Relaxed structures from a DFT study of a single Rh adatom at a B step (with a triangular microfacet), with Ta in every second site of its edge, of Rh(111)

They can include metastable forms and reference structures, such as a clean host or a free molecule. Learned potentials proposed many of the starting structures, and made any amorphous part.

A clean slab (Rh94Ta2, net moment 6.4 μB), relaxed in r2SCAN+rVV10 with the first 48 atoms held:
96
Lattice="10.7147 0 0 0 12.564 0 0 0 24.8" pbc="T T F"
Rh 0 4.569 2
Rh 2.679 4.569 2
Rh 5.358 4.569 2
Rh 8.036 4.569 2
Rh 1.34 6.853 2.404
Rh 4.018 6.853 2.404
Rh 6.697 6.853 2.404
Rh 9.376 6.853 2.404
Rh 0 9.137 2.808
Rh 2.679 9.137 2.808
Rh 5.358 9.137 2.808
Rh 8.036 9.137 2.808
Rh 1.34 11.422 3.212
Rh 4.018 11.422 3.212
Rh 6.697 11.422 3.212
Rh 9.376 11.422 3.212
Rh 0 1.142 3.615
Rh 2.679 1.142 3.615
Rh 5.358 1.142 3.615
Rh 8.036 1.142 3.615
Rh 1.34 3.427 4.019
Rh 4.018 3.427 4.019
Rh 6.697 3.427 4.019
Rh 9.376 3.427 4.019
Rh 0 5.711 4.423
Rh 2.679 5.711 4.423
Rh 5.358 5.711 4.423
Rh 8.036 5.711 4.423
Rh 1.34 7.995 4.827
Rh 4.018 7.995 4.827
Rh 6.697 7.995 4.827
Rh 9.376 7.995 4.827
Rh 0 10.28 5.231
Rh 2.679 10.28 5.231
Rh 5.358 10.28 5.231
Rh 8.036 10.28 5.231
Rh 1.34 0 5.634
Rh 4.018 0 5.634
Rh 6.697 0 5.634
Rh 9.376 0 5.634
Rh 0 2.284 6.038
Rh 2.679 2.284 6.038
Rh 5.358 2.284 6.038
Rh 8.036 2.284 6.038
Rh 1.34 4.569 6.442
Rh 4.018 4.569 6.442
Rh 6.697 4.569 6.442
Rh 9.376 4.569 6.442
Rh 0.002 6.849 6.824
Rh 2.677 6.849 6.824
Rh 5.36 6.849 6.824
Rh 8.034 6.849 6.824
Rh 1.34 9.146 7.205
Rh 6.697 9.146 7.205
Rh 4.018 9.122 7.25
Rh 9.376 9.122 7.25
Rh 0 11.411 7.626
Rh 2.679 11.411 7.626
Rh 5.357 11.411 7.626
Rh 8.037 11.411 7.626
Rh 1.34 1.13 8.036
Rh 4.018 1.131 8.04
Rh 6.697 1.13 8.036
Rh 9.376 1.131 8.04
Rh 0.002 3.409 8.429
Rh 2.677 3.409 8.429
Rh 5.359 3.409 8.429
Rh 8.035 3.409 8.429
Rh 1.34 5.723 8.858
Rh 4.018 5.727 8.874
Rh 6.697 5.723 8.858
Rh 9.376 5.727 8.874
Rh 0 8.038 9.346
Rh 2.679 8.038 9.346
Rh 5.357 8.038 9.346
Rh 8.037 8.038 9.346
Rh 1.34 10.299 9.63
Rh 4.018 10.311 9.635
Rh 6.697 10.299 9.63
Rh 9.376 10.311 9.635
Rh 0.001 0.003 10.029
Rh 2.679 0.003 10.029
Rh 5.358 0.003 10.029
Rh 8.036 0.003 10.029
Rh 1.34 2.233 10.428
Rh 6.697 2.233 10.428
Rh 4.018 2.297 10.42
Rh 9.376 2.297 10.42
Rh 0.01 4.545 10.85
Rh 2.67 4.545 10.85
Rh 5.367 4.545 10.85
Rh 8.027 4.545 10.85
Ta 4.018 6.756 11.125
Ta 9.376 6.756 11.125
Rh 1.34 6.781 11.219
Rh 6.697 6.781 11.219

A clean slab (Rh94Ta2), relaxed in PBEsol with the first 48 atoms held:
96
Lattice="10.692 0 0 0 12.5375 0 0 0 24.7477" pbc="T T F"
Rh 0 4.559 1.996
Rh 2.673 4.559 1.996
Rh 5.346 4.559 1.996
Rh 8.019 4.559 1.996
Rh 1.337 6.839 2.399
Rh 4.01 6.839 2.399
Rh 6.683 6.839 2.399
Rh 9.356 6.839 2.399
Rh 0 9.118 2.802
Rh 2.673 9.118 2.802
Rh 5.346 9.118 2.802
Rh 8.019 9.118 2.802
Rh 1.337 11.398 3.205
Rh 4.01 11.398 3.205
Rh 6.683 11.398 3.205
Rh 9.356 11.398 3.205
Rh 0 1.14 3.608
Rh 2.673 1.14 3.608
Rh 5.346 1.14 3.608
Rh 8.019 1.14 3.608
Rh 1.337 3.419 4.011
Rh 4.01 3.419 4.011
Rh 6.683 3.419 4.011
Rh 9.356 3.419 4.011
Rh 0 5.699 4.414
Rh 2.673 5.699 4.414
Rh 5.346 5.699 4.414
Rh 8.019 5.699 4.414
Rh 1.337 7.978 4.817
Rh 4.01 7.978 4.817
Rh 6.683 7.978 4.817
Rh 9.356 7.978 4.817
Rh 0 10.258 5.22
Rh 2.673 10.258 5.22
Rh 5.346 10.258 5.22
Rh 8.019 10.258 5.22
Rh 1.337 0 5.622
Rh 4.01 0 5.622
Rh 6.683 0 5.622
Rh 9.356 0 5.622
Rh 0 2.28 6.026
Rh 2.673 2.28 6.026
Rh 5.346 2.28 6.026
Rh 8.019 2.28 6.026
Rh 1.337 4.559 6.429
Rh 4.01 4.559 6.429
Rh 6.683 4.559 6.429
Rh 9.356 4.559 6.429
Rh 0.002 6.834 6.806
Rh 2.672 6.834 6.806
Rh 5.348 6.834 6.806
Rh 8.018 6.834 6.806
Rh 1.337 9.125 7.188
Rh 4.01 9.104 7.227
Rh 6.683 9.125 7.188
Rh 9.356 9.104 7.227
Rh 0 11.389 7.604
Rh 2.674 11.389 7.604
Rh 5.346 11.389 7.604
Rh 8.02 11.389 7.604
Rh 1.337 1.129 8.015
Rh 4.01 1.129 8.02
Rh 6.683 1.129 8.015
Rh 9.356 1.129 8.02
Rh 0.002 3.4 8.413
Rh 2.672 3.4 8.413
Rh 5.348 3.4 8.413
Rh 8.018 3.4 8.413
Rh 1.337 5.709 8.836
Rh 6.683 5.709 8.836
Rh 4.01 5.713 8.853
Rh 9.356 5.713 8.853
Rh 0 8.02 9.316
Rh 2.673 8.02 9.316
Rh 5.346 8.02 9.316
Rh 8.019 8.02 9.316
Rh 1.337 10.28 9.6
Rh 4.01 10.291 9.605
Rh 6.683 10.28 9.6
Rh 9.356 10.291 9.605
Rh 0.001 0.003 9.997
Rh 2.673 0.003 9.997
Rh 5.347 0.003 9.997
Rh 8.018 0.003 9.997
Rh 1.337 2.228 10.4
Rh 6.683 2.228 10.4
Rh 4.01 2.287 10.393
Rh 9.356 2.287 10.393
Rh 0.009 4.531 10.817
Rh 2.665 4.531 10.817
Rh 5.355 4.531 10.817
Rh 8.011 4.531 10.817
Ta 4.01 6.744 11.112
Ta 9.356 6.744 11.112
Rh 1.337 6.761 11.185
Rh 6.683 6.761 11.185

A clean slab (Rh94Ta2), relaxed in RPBE with the first 48 atoms held:
96
Lattice="10.9002 0 0 0 12.7817 0 0 0 25.2295" pbc="T T F"
Rh 0 4.648 2.035
Rh 2.725 4.648 2.035
Rh 5.45 4.648 2.035
Rh 8.176 4.648 2.035
Rh 1.363 6.972 2.445
Rh 4.088 6.972 2.445
Rh 6.813 6.972 2.445
Rh 9.538 6.972 2.445
Rh 0 9.296 2.856
Rh 2.725 9.296 2.856
Rh 5.45 9.296 2.856
Rh 8.176 9.296 2.856
Rh 1.363 11.62 3.267
Rh 4.088 11.62 3.267
Rh 6.813 11.62 3.267
Rh 9.538 11.62 3.267
Rh 0 1.162 3.678
Rh 2.725 1.162 3.678
Rh 5.45 1.162 3.678
Rh 8.176 1.162 3.678
Rh 1.363 3.486 4.089
Rh 4.088 3.486 4.089
Rh 6.813 3.486 4.089
Rh 9.538 3.486 4.089
Rh 0 5.81 4.5
Rh 2.725 5.81 4.5
Rh 5.45 5.81 4.5
Rh 8.176 5.81 4.5
Rh 1.363 8.134 4.91
Rh 4.088 8.134 4.91
Rh 6.813 8.134 4.91
Rh 9.538 8.134 4.91
Rh 0 10.458 5.321
Rh 2.725 10.458 5.321
Rh 5.45 10.458 5.321
Rh 8.176 10.458 5.321
Rh 1.363 0 5.732
Rh 4.088 0 5.732
Rh 6.813 0 5.732
Rh 9.538 0 5.732
Rh 0 2.324 6.143
Rh 2.725 2.324 6.143
Rh 5.45 2.324 6.143
Rh 8.176 2.324 6.143
Rh 1.363 4.648 6.554
Rh 4.088 4.648 6.554
Rh 6.813 4.648 6.554
Rh 9.538 4.648 6.554
Rh 0.002 6.966 6.934
Rh 2.723 6.966 6.934
Rh 5.452 6.966 6.934
Rh 8.174 6.966 6.934
Rh 1.363 9.302 7.322
Rh 6.813 9.302 7.322
Rh 4.088 9.278 7.367
Rh 9.538 9.278 7.367
Rh 0 11.609 7.746
Rh 2.726 11.609 7.746
Rh 5.45 11.609 7.746
Rh 8.176 11.609 7.746
Rh 1.363 1.15 8.169
Rh 4.088 1.151 8.173
Rh 6.813 1.15 8.169
Rh 9.538 1.151 8.173
Rh 0.002 3.465 8.574
Rh 2.724 3.465 8.574
Rh 5.452 3.465 8.574
Rh 8.174 3.465 8.574
Rh 1.363 5.823 9.01
Rh 4.088 5.826 9.021
Rh 6.813 5.823 9.01
Rh 9.538 5.826 9.021
Rh 2.728 8.177 9.51
Rh 5.448 8.177 9.51
Rh 8.178 8.177 9.51
Rh 10.898 8.177 9.51
Rh 1.363 10.48 9.783
Rh 4.088 10.493 9.788
Rh 6.813 10.48 9.783
Rh 9.538 10.493 9.788
Rh 0.001 0.002 10.19
Rh 2.725 0.002 10.19
Rh 5.451 0.002 10.19
Rh 8.175 0.002 10.19
Rh 1.363 2.267 10.6
Rh 4.088 2.334 10.594
Rh 6.813 2.267 10.6
Rh 9.538 2.334 10.594
Rh 0.007 4.625 11.034
Rh 2.719 4.625 11.034
Rh 5.457 4.625 11.034
Rh 8.169 4.625 11.034
Ta 4.088 6.861 11.298
Ta 9.538 6.861 11.298
Rh 1.363 6.896 11.414
Rh 6.813 6.896 11.414
